Relaxed structures: amorphous SiO2/HfO2 with an oxide layer of 75% Th and 25% Ta

Each slab has the added oxide between SiO2 below and HfO2 above. Learned potentials melted, quenched and relaxed it. DFT then relaxed only its middle, for up to 12 steps.

A slab (Hf24O113Si24Ta2Th6), relaxed in r2SCAN:
169
Lattice="10.5 0 0 0 10.5 0 0 0 30" pbc="T T F"
O 4.976 3.59 5.414
O 7.311 4.863 5.465
O 5.118 6.359 5.474
O 6.064 8.851 5.526
O 5.819 0.955 5.615
O 8.28 0.032 5.746
O 8.697 2.614 5.72
O 0.345 1.408 5.792
O 3.318 1.573 5.892
Si 5.746 4.946 5.93
O 3.46 8.271 6.129
Si 4.845 2.131 6.166
O 9.864 5.05 6.223
Si 5.002 7.804 6.204
Si 6.719 10.214 6.151
Si 9.296 1.217 6.296
Si 8.514 4.124 6.278
Si 1.825 1.175 6.47
O 1.703 10.051 6.476
O 1.164 7.209 6.681
Si 2.095 8.552 6.956
Si 0.31 5.913 7.255
O 5.679 4.941 7.563
O 5.481 2.404 7.676
O 1.847 2.175 7.758
O 7.958 3.794 7.774
O 5.318 7.782 7.804
O 6.62 9.999 7.788
O 9.252 0.925 7.925
O 1.253 4.799 7.987
Si 6.4 3.652 8.247
O 9.771 6.56 8.28
O 2.117 8.838 8.554
Si 1.799 3.466 8.736
Si 5.643 9.071 8.737
O 8.858 8.914 8.954
O 4.357 10.012 9.055
Si 8.794 0.088 9.231
Si 9.425 7.513 9.494
O 0.52 3.086 9.732
O 3.072 3.656 9.69
Si 3.138 9.136 9.745
O 6.458 3.377 9.831
O 7.469 0.832 9.932
O 3.677 7.641 10.204
O 6.311 8.668 10.165
O 8.203 6.849 10.325
O 9.883 0.235 10.456
Si 6.471 1.936 10.64
O 0.116 7.786 10.581
O 4.959 1.583 10.996
O 0.397 5.326 11.024
O 2.514 9.857 11.013
Si 0.353 3.709 11.198
Si 7.333 7.926 11.161
Si 0.545 6.738 11.737
Si 3.649 6.991 11.684
Th 3.69 3.271 11.83
O 9.438 3.33 11.88
O 4.17 5.523 11.875
O 8.428 9.017 11.87
Si 9.593 10.21 11.951
O 7.034 2.403 12.118
O 1.54 3.323 12.188
O 2.066 7.114 12.233
O 6.786 7.189 12.469
O 4.242 8.24 12.622
Si 8.491 2.407 12.765
O 0.318 9.656 12.82
O 9.007 0.891 12.911
Hf 2.35 9.69 12.961
O 10.262 6.732 13.177
O 2.705 1.085 13.286
O 6.528 9.504 13.826
Si 5.138 8.745 13.934
Th 8.022 7.897 14.187
O 8.389 3.042 14.304
O 3.277 3.652 14.399
O 3.944 9.692 14.518
O 1.68 8.559 14.71
O 8.023 5.708 14.828
Hf 0.9 6.432 14.882
O 5.912 4.121 14.981
Hf 2.629 1.909 15.09
Si 7.469 4.196 15.087
O 5.237 7.593 15.088
O 0.637 1.723 15.256
O 2.848 6.314 15.399
O 10.057 7.536 15.837
O 0.009 4.912 15.889
Hf 3.342 8.259 15.925
O 4.463 1.845 16.073
Hf 9.726 2.636 16.262
Th 4.129 4.546 16.293
Th 0.357 9.911 16.41
O 2.5 0.308 16.544
O 7.73 7.849 16.51
O 9.104 0.848 16.63
O 8.078 3.964 16.604
Hf 8.86 6.056 16.827
O 2.384 3.324 17.02
O 1.9 8.393 17.305
O 4.4 9.201 17.405
Ta 4.252 0.704 17.56
O 2.042 5.892 17.854
O 6.147 0.245 18.023
O 10.381 2.787 18.178
O 4.756 6.207 18.223
O 7.478 6.032 18.308
Th 6.336 8.175 18.26
O 5.154 2.709 18.401
Hf 1.366 4.243 18.504
O 10.114 6.001 18.503
O 10.411 9.172 18.469
Hf 1.22 7.43 18.895
O 3.263 1.125 19.116
Hf 6.845 1.807 19.14
O 8.462 0.74 19.67
O 8.042 3.418 19.787
O 2.937 4.229 19.794
O 8.02 8.206 19.822
Hf 9.758 2.375 20.135
Ta 4.29 6.008 20.061
O 2.775 7.117 20.111
Hf 4.118 2.621 20.18
Th 8.543 5.825 20.192
Hf 9.501 9.534 20.186
O 0.199 4.171 20.5
O 5.582 7.347 20.469
O 5.709 1.262 20.602
O 5.359 4.358 20.642
O 0.092 7.748 20.641
O 0.289 0.712 20.671
O 4.287 2.504 22.283
O 9.538 2.499 22.282
O 4.289 5.996 22.278
O 9.536 6.001 22.278
O 4.286 9.513 22.275
O 9.535 9.512 22.274
O 1.562 2.502 22.481
O 6.812 2.498 22.472
O 1.559 5.999 22.475
O 6.81 5.995 22.479
O 1.56 9.503 22.472
O 6.809 9.498 22.475
Hf 5.693 0.749 22.764
Hf 0.443 0.752 22.767
Hf 0.446 4.248 22.77
Hf 5.694 4.245 22.769
Hf 5.699 7.747 22.765
Hf 0.447 7.752 22.762
Hf 3.03 2.5 23.869
Hf 8.277 2.496 23.864
Hf 3.032 5.999 23.861
Hf 8.282 5.995 23.863
Hf 3.031 9.503 23.859
Hf 8.282 9.5 23.861
O 9.569 0.748 24.239
O 4.32 0.752 24.237
O 4.322 4.25 24.241
O 9.569 4.25 24.238
O 4.323 7.752 24.231
O 9.574 7.753 24.231
O 1.878 0.749 24.293
O 7.126 0.749 24.29
O 7.129 4.244 24.294
O 1.881 4.253 24.296
O 7.135 7.746 24.29
O 1.885 7.751 24.284

A slab (Hf24O113Si24Ta2Th6), relaxed in r2SCAN:
169
Lattice="10.5 0 0 0 10.5 0 0 0 31" pbc="T T F"
O 4.485 0.013 5.382
O 4.401 7.62 5.445
O 4.502 2.638 5.929
O 2.312 8.982 6.022
Si 3.951 9.093 5.981
O 3.802 5.15 6.124
Si 5.057 1.201 6.379
O 6.688 1.162 6.544
Si 4.222 6.594 6.726
O 2.048 3.235 6.757
Si 3.596 3.694 6.773
O 0.42 6.954 7.159
Si 1.615 8.083 7.232
O 8.996 0.065 7.431
O 10.227 4.294 7.382
O 4.698 9.013 7.445
O 5.656 6.439 7.468
O 2.917 7.122 7.641
O 8.428 6.353 7.658
Si 7.608 0.792 7.86
O 4.47 0.941 7.897
Si 0.862 3.185 7.857
Si 9.959 5.845 7.898
O 0.477 1.61 8.04
O 0.916 9.347 8.033
Si 10.395 0.1 8.294
O 4.059 3.789 8.32
Si 6.963 6.134 8.36
Si 5.059 10.08 8.593
O 8.03 2.126 8.732
O 6.933 4.547 8.651
O 6.671 10.283 8.759
O 1.39 3.783 9.284
O 10.24 5.849 9.527
Si 3.067 3.78 9.632
O 7.003 7.207 9.578
Si 7.471 3.372 9.669
O 4.223 9.894 9.943
O 10.122 10.436 9.873
O 3.54 5.154 10.296
O 8.808 3.837 10.446
O 3.155 2.563 10.739
O 6.367 3.036 10.805
O 1.616 8.668 10.799
Si 6.722 7.457 11.144
Si 0.547 9.879 11.056
Ta 10.339 4.754 11.171
O 5.848 8.75 11.448
O 5.875 6.126 11.527
Si 4.718 9.863 11.492
O 1.461 0.626 11.617
Si 4.32 5.683 11.597
O 0.811 3.196 11.734
Si 1.993 2.136 11.834
O 0.925 6 12.034
O 3.485 6.985 11.997
O 8.062 7.739 11.993
O 5.214 0.746 12.056
Si 2.459 8.187 12.109
O 10.102 9.313 12.188
O 3.457 9.465 12.454
O 4.312 4.573 12.744
Th 5.677 2.646 12.886
O 9.349 4.793 12.9
Si 8.724 8.9 12.937
O 8.017 10.381 13.108
O 2.712 2.049 13.342
O 1.599 8.136 13.469
O 8.127 2.389 13.646
O 6.861 4.493 13.934
O 10.392 0.955 13.984
Si 8.426 4.024 14.002
Si 8.793 0.93 14.124
Hf 1.182 6.106 14.1
O 5.694 7.91 14.216
O 1.629 4.191 14.355
O 9.03 8.366 14.396
Th 1.728 10.313 14.514
Si 2.683 3.071 14.721
O 4.23 3.408 14.991
Th 5.051 5.729 14.975
O 2.908 6.442 15.038
O 5.656 0.475 15.237
O 9.07 4.076 15.449
Ta 5.317 9.129 15.537
O 8.472 0.548 15.663
O 0.188 6.419 15.735
O 3.427 9.379 15.702
O 2.069 2.105 15.925
O 0.837 9.13 16.005
Th 9.143 8.838 16.601
O 8.183 6.673 16.706
O 4.855 7.438 16.698
O 6.721 9.113 16.879
O 5.861 5.087 16.97
Hf 9.611 5.202 17.023
Th 2.371 7.559 17.111
Th 6.837 1.196 17.277
Si 1.44 2.342 17.488
O 0.61 3.745 17.691
O 3.127 5.126 17.671
O 0.514 1.083 17.767
Hf 6.526 6.943 17.925
O 7.984 2.957 17.973
O 5.07 2.379 18.163
O 0.616 6.272 18.184
O 8.404 0.032 18.469
Hf 4.726 4.308 18.483
O 2.616 2.558 18.601
O 0.115 8.865 18.565
O 2.981 10.044 18.77
O 8.848 5.343 18.977
O 8.108 7.917 18.974
O 2.908 7.263 19.217
Hf 1.771 4.748 19.287
Hf 10.229 0.229 19.433
O 5.889 0.329 19.353
O 6.063 5.577 19.426
O 5.598 8.121 19.373
Hf 4.013 1.088 19.521
Hf 9.94 7.194 19.694
Hf 8.306 3.53 19.761
Hf 7.168 9.417 20.067
O 3.684 4.843 20.321
O 9.646 2.143 20.357
Hf 2.62 8.849 20.357
O 0.387 5.525 20.555
O 6.785 3.002 20.81
O 1.572 3.35 20.863
Hf 5.282 6.789 20.897
O 0.874 8.133 20.939
O 9.07 9.72 20.857
O 1.122 0.342 21.002
O 4.2 2.247 21.198
O 3.779 10.257 21.291
O 9.209 7.128 21.631
O 6.657 8.18 21.588
O 3.649 7.582 21.811
Hf 0.4 2.157 22.038
Hf 3.133 3.834 22.155
Hf 5.855 2.081 22.458
O 6.247 5.926 22.465
Hf 10.369 9.14 22.473
O 6.6 0.066 22.638
Hf 0.069 5.711 22.553
O 2.055 5.437 22.783
Hf 2.958 0.346 23.018
O 10.148 3.77 23.064
Hf 7.821 7.389 23.099
O 10.107 0.602 23.16
O 2.206 2.274 23.19
O 4.84 3.898 23.292
O 1.673 9.401 23.321
O 7.628 2.477 23.355
O 0.586 7.312 23.569
Hf 2.678 7.47 23.573
O 8.763 9.068 23.716
O 4.675 1.088 23.841
O 8.884 5.811 23.805
Hf 8.396 0.727 24.276
Hf 5.482 5.611 24.315
O 3.795 9.202 24.273
Hf 5.714 9.653 24.255
O 6.28 7.681 24.425
Hf 8.521 3.853 24.49
O 3.728 6.342 24.817
O 6.866 4.612 25.289
O 6.954 0.034 25.445
O 9.119 2.198 25.395

A slab (Hf24O113Si24Ta2Th6), relaxed in r2SCAN:
169
Lattice="10.5 0 0 0 10.5 0 0 0 30" pbc="T T F"
O 0.985 2.749 5.355
O 1.237 5.369 5.482
O 4.037 5.784 5.553
O 2.121 0.061 5.729
O 10.129 0.573 5.73
O 2.299 7.861 5.707
O 9.185 4.072 5.938
O 6.572 4.59 6.041
Si 2.515 6.272 6.03
O 8.583 8.67 6.034
Si 1.067 1.28 6.064
O 7.373 2.01 6.117
Si 0.334 4.105 6.052
O 6.233 7.219 6.101
Si 5.492 5.781 6.367
Si 7.741 3.559 6.569
Si 1.964 9.177 6.604
Si 9.562 9.841 6.642
O 6.373 9.893 6.574
Si 7.108 8.425 6.733
Si 7.122 0.737 7.132
O 0.416 9.106 7.154
O 1.441 1.63 7.633
O 2.531 6.176 7.648
O 8.574 0.166 7.659
O 0.587 4.054 7.653
O 5.068 5.57 7.927
O 2.905 9.26 7.93
O 7.752 3.458 8.224
O 3.155 3.699 8.198
O 7.347 8.009 8.293
O 6.284 1.317 8.389
Si 1.657 3.068 8.369
Si 3.575 5.255 8.482
Si 6.797 2.597 9.256
Si 2.536 9.477 9.491
O 5.505 3.416 9.757
Si 7.836 7.816 9.795
O 9.377 8.261 9.776
O 0.973 9.734 9.794
O 1.44 3.123 9.96
O 3.258 0.299 10.105
O 3.852 5.437 10.075
O 7.796 6.272 10.325
O 3.043 8.162 10.317
O 7.538 2.171 10.628
Si 10.143 9.385 10.632
O 9.189 0.177 10.74
O 6.924 8.699 10.812
Si 4.85 4.387 10.854
Si 8.747 1.513 11.505
O 9.975 2.526 11.478
Si 1.028 2.88 11.495
Si 3.113 0.607 11.701
O 6.065 5.007 11.784
Si 7.518 5.771 11.847
Si 3.317 8.133 11.92
O 3.894 3.765 11.978
O 1.895 1.628 12.051
O 10.429 8.832 12.106
O 4.513 1.108 12.239
O 4.867 7.829 12.227
Si 6.402 8.384 12.332
O 8.72 4.85 12.419
O 2.786 9.632 12.419
O 0.959 4.23 12.473
O 2.494 7.044 12.796
O 7.279 7.069 12.811
O 8.286 1.366 13.043
Si 10.08 4.656 13.345
O 6.477 9.626 13.308
Th 6.096 1.31 13.688
Th 3.635 4.945 13.805
Th 0.808 8.288 14.001
O 10.284 6.078 14.126
O 9.866 3.627 14.581
O 2.838 3.193 14.719
O 5.603 3.651 14.745
O 0.825 10.494 14.755
O 2.807 8.79 15.134
O 4.535 0.677 15.42
O 2.388 5.574 15.625
O 7.207 0.933 15.72
Th 9.665 1.434 15.793
O 4.763 6.856 15.803
Hf 2.527 0.19 15.888
O 8.111 7.362 16.115
Si 5.772 4.001 16.311
O 0.742 7.543 16.272
Th 9.449 5.474 16.418
O 1.367 1.798 16.54
O 6.83 5.213 16.515
Hf 2.848 7.306 16.536
Hf 2.344 3.645 16.583
Ta 6.374 7.25 16.752
O 8.708 3.232 16.904
Ta 5.801 0.515 16.963
O 4.293 4.238 17.043
O 5.882 9.156 16.984
O 9.666 10.012 17.021
O 6.141 2.756 17.327
O 0.672 4.365 17.417
O 2.189 9.59 17.542
O 4.155 1.085 17.933
Hf 0.246 8.717 17.917
O 9.792 6.959 18.437
O 6.199 6.886 18.54
O 2.59 6.99 18.451
O 6.808 0.885 18.617
O 9.683 1.715 18.743
Hf 7.895 2.828 18.74
O 2.54 2.911 18.664
Hf 4.611 3.101 18.994
Hf 0.6 3.241 19.237
O 9.221 4.297 19.387
O 6.452 4.033 19.558
O 0.603 9.77 19.663
Th 2.827 0.275 19.81
O 4.107 4.784 19.916
O 4.665 9.719 20.098
O 1.079 4.804 20.311
Hf 6.019 5.913 20.281
Hf 9.783 6.079 20.254
Hf 2.662 6.185 20.269
Hf 6.389 0.115 20.447
Hf 9.615 0.444 20.352
O 8.095 9.657 20.395
O 4.566 1.859 20.598
O 0.905 1.798 20.715
O 7.939 1.82 20.735
O 7.904 6.679 20.759
O 4.444 7.095 20.835
O 0.924 7.244 20.809
O 2.697 0.655 22.414
O 6.206 0.658 22.412
O 9.707 0.658 22.408
O 2.695 5.907 22.416
O 6.204 5.912 22.412
O 9.701 5.911 22.419
O 2.7 3.179 22.614
O 6.202 3.183 22.604
O 9.701 3.185 22.606
O 2.71 8.432 22.611
O 6.209 8.435 22.603
O 9.712 8.433 22.611
Hf 0.948 2.065 22.897
Hf 4.452 2.067 22.899
Hf 7.954 2.067 22.893
Hf 0.958 7.316 22.904
Hf 4.458 7.318 22.898
Hf 7.958 7.318 22.898
Hf 2.7 4.65 23.999
Hf 6.204 4.652 23.993
Hf 9.701 4.651 23.999
Hf 2.71 9.901 24
Hf 6.211 9.9 23.994
Hf 9.711 9.903 23.995
O 0.953 0.69 24.369
O 4.455 0.692 24.368
O 7.963 0.692 24.363
O 0.947 3.499 24.426
O 4.455 3.503 24.424
O 7.95 3.501 24.422
O 0.952 5.94 24.376
O 4.451 5.942 24.366
O 7.949 5.944 24.371
O 0.963 8.748 24.431
O 4.465 8.751 24.426
O 7.958 8.751 24.424

A slab (Hf24O113Si24Ta2Th6), relaxed in r2SCAN:
169
Lattice="10.5 0 0 0 10.5 0 0 0 30" pbc="T T F"
O 5.09 1.649 5.414
O 2.459 2.173 5.43
O 3.092 10.142 5.397
O 7.808 2.2 5.679
O 2.63 7.328 5.704
Si 3.602 1.123 5.899
O 6.095 4.151 5.941
O 10.441 2.784 5.994
Si 6.279 2.517 6.131
O 2.141 4.635 6.087
O 0.182 6.115 6.149
O 9.418 0.23 6.157
Si 3.26 8.761 6.247
Si 1.507 3.139 6.326
Si 9.194 1.832 6.456
Si 1.749 6.162 6.48
O 4.846 8.746 6.47
O 8.343 5.433 6.586
O 9.32 8.074 6.714
Si 6.777 5.261 6.931
O 6.265 6.781 6.886
O 7.219 9.412 7.009
Si 9.443 6.507 7.085
Si 8.832 9.543 7.11
Si 6.088 8.315 7.377
O 3.617 1.126 7.53
O 6.202 2.205 7.73
O 2.619 8.9 7.725
O 1.699 2.822 7.921
O 8.988 1.961 8.08
O 1.749 6.509 8.087
O 6.53 4.688 8.431
Si 3.077 2.262 8.557
O 9.324 9.931 8.609
O 4.138 3.494 8.658
O 9.465 6.393 8.717
Si 5.746 3.326 8.808
Si 2.61 7.685 8.799
O 5.972 8.357 9.009
O 3.969 6.852 9.113
Si 9.673 2.385 9.541
O 2.674 1.829 10.041
O 0.349 3.497 9.971
Si 5.173 7.376 10.067
O 0.117 1.185 10.158
Si 9.121 6.631 10.24
O 1.855 8.134 10.152
Si 8.853 9.618 10.18
O 8.322 8.037 10.283
O 6.059 3.338 10.413
O 8.424 2.689 10.475
Si 1.243 2.27 10.741
O 5.801 6.014 10.75
O 7.69 0.024 10.872
O 8.23 5.454 10.936
Si 6.729 4.75 11.151
O 10.458 6.579 11.197
O 10.085 9.539 11.236
O 4.836 8.327 11.287
Si 1.404 7.344 11.482
Hf 7.207 1.817 11.785
O 2.571 6.432 12.095
O 1.531 2.49 12.278
O 5.547 0.927 12.576
O 6.88 4.036 12.581
O 1.037 8.262 12.813
Si 10.103 9.129 12.795
Th 6.197 8.608 13.002
O 8.821 8.196 13.126
O 8.21 1.722 13.43
O 4.114 3.075 13.603
O 10.057 3.684 13.568
Th 9.113 5.805 13.587
Si 4.589 1.53 13.762
O 10.281 10.328 13.817
O 6.861 6.495 13.904
O 3.284 0.589 13.99
O 3.91 8.275 13.962
Ta 2.681 6.76 14.069
O 1.035 5.714 14.168
Th 1.9 3.365 14.335
Si 9.036 2.725 14.383
O 3.717 5.412 14.746
O 6.395 9.294 14.925
O 8.11 3.877 15.072
O 5.431 1.588 15.163
Th 5.959 4.6 15.193
Hf 2.959 9.635 15.326
Si 10.273 0.214 15.422
O 9.995 1.85 15.38
O 9.342 6.744 15.536
O 2.051 7.716 15.654
O 1.287 10.491 15.896
O 9.173 9.88 16.206
O 3.08 2.521 16.373
O 1.273 4.229 16.403
Th 7.659 8.235 16.384
O 6.702 6.073 16.699
O 4.18 10.217 16.705
Ta 4.634 1.571 16.984
O 5.905 3.129 17.027
Th 0.488 6.321 17.002
Hf 1.773 3.065 18.094
O 8.987 7.276 18.1
O 0.453 1.621 18.406
O 5.909 1.128 18.534
O 8.24 4.428 18.547
O 0.936 8.058 18.547
O 6.386 8.062 18.472
O 3.447 1.7 18.676
O 0.414 4.743 18.674
Hf 7.243 6.162 18.849
Hf 6.815 3.001 18.903
O 5.728 4.775 18.898
O 2.938 4.162 19.315
O 8.96 9.832 19.743
O 3.647 6.943 19.843
O 3.665 9.635 19.871
Hf 10.029 1.021 20.041
O 8.533 2.457 19.979
Hf 9.719 8.027 19.959
Hf 4.642 0.98 20.148
Hf 9.663 4.33 20.122
Hf 2.122 8.285 20.093
Hf 5.267 8.327 20.07
Hf 4.329 5.035 20.23
O 8.691 6.266 20.358
O 5.626 2.866 20.582
O 0.561 2.918 20.689
O 6.045 6.516 20.66
O 0.85 6.791 20.718
O 0.877 9.846 20.655
O 6.032 10.052 20.704
O 4.718 1.213 22.285
O 9.969 1.218 22.273
O 4.714 4.708 22.287
O 9.964 4.713 22.274
O 4.715 8.204 22.287
O 9.966 8.215 22.275
O 1.998 1.212 22.469
O 7.247 1.211 22.479
O 1.994 4.717 22.471
O 7.241 4.708 22.487
O 1.996 8.215 22.471
O 7.244 8.21 22.482
Hf 0.881 2.964 22.753
Hf 6.13 2.958 22.774
Hf 0.88 6.465 22.755
Hf 6.13 6.459 22.773
Hf 0.881 9.965 22.755
Hf 6.133 9.96 22.769
Hf 3.464 1.211 23.866
Hf 8.722 1.212 23.864
Hf 3.463 4.712 23.868
Hf 8.721 4.709 23.866
Hf 3.463 8.211 23.868
Hf 8.72 8.211 23.865
O 4.76 2.958 24.246
O 10.017 2.964 24.231
O 4.761 6.457 24.246
O 10.016 6.462 24.232
O 4.759 9.961 24.236
O 10.015 9.966 24.23
O 2.317 2.963 24.282
O 7.574 2.958 24.299
O 2.317 6.465 24.287
O 7.575 6.462 24.295
O 2.317 9.963 24.29
O 7.574 9.962 24.295

A slab (Hf24O113Si24Ta2Th6), relaxed in r2SCAN:
169
Lattice="10.5 0 0 0 10.5 0 0 0 30" pbc="T T F"
O 4.387 8.602 5.316
O 2.157 7.042 5.456
O 7.006 9.18 5.481
O 1.742 9.541 5.534
O 4.971 0.527 5.726
O 9.665 8.575 5.744
Si 2.89 8.423 5.891
Si 5.517 9.542 6.033
O 10.315 5.756 6.136
O 5.868 2.868 6.171
O 2.182 4.626 6.196
O 7.888 6.806 6.24
O 10.125 0.453 6.264
O 8.047 4.34 6.34
Si 8.16 8.385 6.315
Si 1.388 6 6.433
Si 0.329 9.527 6.354
O 3.144 2.26 6.479
Si 4.702 1.822 6.637
O 0.4 2.81 6.654
Si 8.85 5.644 6.804
Si 1.938 3.24 6.959
Si 7.188 3.207 7.062
Si 9.874 1.693 7.236
O 8.286 2.009 7.218
O 3.113 8.473 7.508
O 5.635 9.435 7.646
O 8.072 8.752 7.909
O 0.643 9.047 7.891
O 1.496 6.551 7.965
O 4.987 1.571 8.23
O 8.966 5.626 8.428
Si 1.843 8.073 8.433
O 1.97 3.516 8.543
O 6.578 3.609 8.532
O 10.328 1.296 8.72
Si 6.776 9.222 8.773
Si 5.38 2.808 9.236
O 4.321 3.982 9.403
O 7.177 0.087 9.588
Si 2.766 3.973 9.885
O 6.098 8.267 9.879
Si 8.789 5.793 9.99
O 1.69 8.08 10.022
Si 0.3 0.633 10.149
O 1.867 0.426 10.353
O 10.049 9.679 10.397
O 2.437 5.435 10.508
O 7.229 5.851 10.46
O 9.583 7.133 10.469
O 5.714 2.058 10.65
O 9.408 4.498 10.787
Si 0.234 8.265 10.759
Si 6.637 0.751 10.965
O 2.701 2.96 11.105
Si 5.615 8.528 11.412
O 10.295 1.512 11.458
O 4.134 8.035 11.744
O 5.64 10.147 11.667
O 7.785 1.145 11.988
Si 6.716 6.059 11.998
Th 3.073 1.09 12.201
O 6.727 7.697 12.309
O 0.632 8.049 12.3
Si 9.379 4.535 12.403
O 5.254 5.522 12.357
Th 3.038 6.254 12.405
Si 9.208 1.549 12.656
O 8.078 5.537 12.819
O 0.116 5.337 13.032
O 9.121 3.125 13.146
O 2.002 2.486 13.638
O 2.38 10.066 13.616
O 4.875 1.432 13.797
Th 9.736 7.307 13.853
O 9.434 0.687 13.991
O 2.249 7.259 14.449
O 2.831 4.718 14.905
Si 2.289 3.135 15.031
O 0.095 8.845 15.176
Hf 2.155 9.351 15.366
O 6.883 0.086 15.524
Ta 5.2 0.898 15.503
O 7.642 5.202 15.504
O 8.09 7.872 15.485
O 0.032 5.95 15.641
O 3.28 2.276 16.004
O 0.962 3.311 16.031
Ta 1.859 6.044 15.961
O 3.99 10.071 16.044
Th 9.102 10.341 16.028
Si 7.479 6.612 16.295
O 1.245 0.296 16.531
Th 9.289 4.044 16.471
O 5.739 2.189 16.841
O 2.304 7.723 16.89
O 8.836 1.96 16.988
O 6.061 6.92 17.028
O 8.595 6.24 17.507
O 1.798 5.503 17.793
Th 2.05 1.814 17.851
O 9.811 0.072 18.49
Hf 5.578 2.422 18.719
O 0.079 3.147 18.72
O 3.772 3.438 18.685
O 7.504 3.552 18.704
O 7.417 8.729 18.737
Hf 5.568 7.6 18.815
O 3.787 8.676 18.786
Hf 2.227 7.228 18.912
O 0.262 8.021 18.967
Hf 8.93 1.84 19.121
O 4.337 0.919 19.233
Hf 8.88 7.285 19.165
O 7.015 1.074 19.424
O 4.156 6.245 19.397
O 1.821 0.407 19.796
O 6.901 6.418 19.831
O 9.332 5.647 20.189
Hf 0.222 9.768 20.204
Hf 3.601 4.537 20.306
O 1.83 5.725 20.347
Hf 3.612 9.931 20.304
Hf 0.388 4.33 20.371
Hf 7.466 4.609 20.383
Hf 7.432 9.902 20.41
O 5.571 3.637 20.692
O 5.564 8.921 20.722
O 9.161 0.559 20.776
O 2.052 8.543 20.797
O 2.05 3.221 20.855
O 9.035 3.222 20.857
O 8.977 8.511 20.858
O 0.293 4.485 22.481
O 3.794 4.485 22.483
O 7.296 4.482 22.482
O 0.302 9.736 22.477
O 3.801 9.731 22.478
O 7.295 9.734 22.48
O 0.294 1.959 22.675
O 3.797 1.957 22.669
O 7.292 1.956 22.673
O 0.291 7.208 22.676
O 3.795 7.206 22.679
O 7.299 7.204 22.67
Hf 2.045 3.075 22.962
Hf 5.544 3.076 22.964
Hf 9.043 3.074 22.964
Hf 2.044 8.322 22.961
Hf 5.548 8.322 22.962
Hf 9.044 8.324 22.961
Hf 0.296 0.487 24.062
Hf 3.797 0.486 24.06
Hf 7.294 0.489 24.064
Hf 0.29 5.737 24.067
Hf 3.792 5.736 24.069
Hf 7.295 5.738 24.066
O 2.042 4.441 24.437
O 5.542 4.444 24.439
O 9.042 4.444 24.437
O 2.049 9.691 24.433
O 5.548 9.694 24.435
O 9.049 9.697 24.429
O 2.049 1.632 24.485
O 5.542 1.637 24.491
O 9.043 1.637 24.491
O 2.038 6.883 24.491
O 5.547 6.885 24.489
O 9.041 6.889 24.496
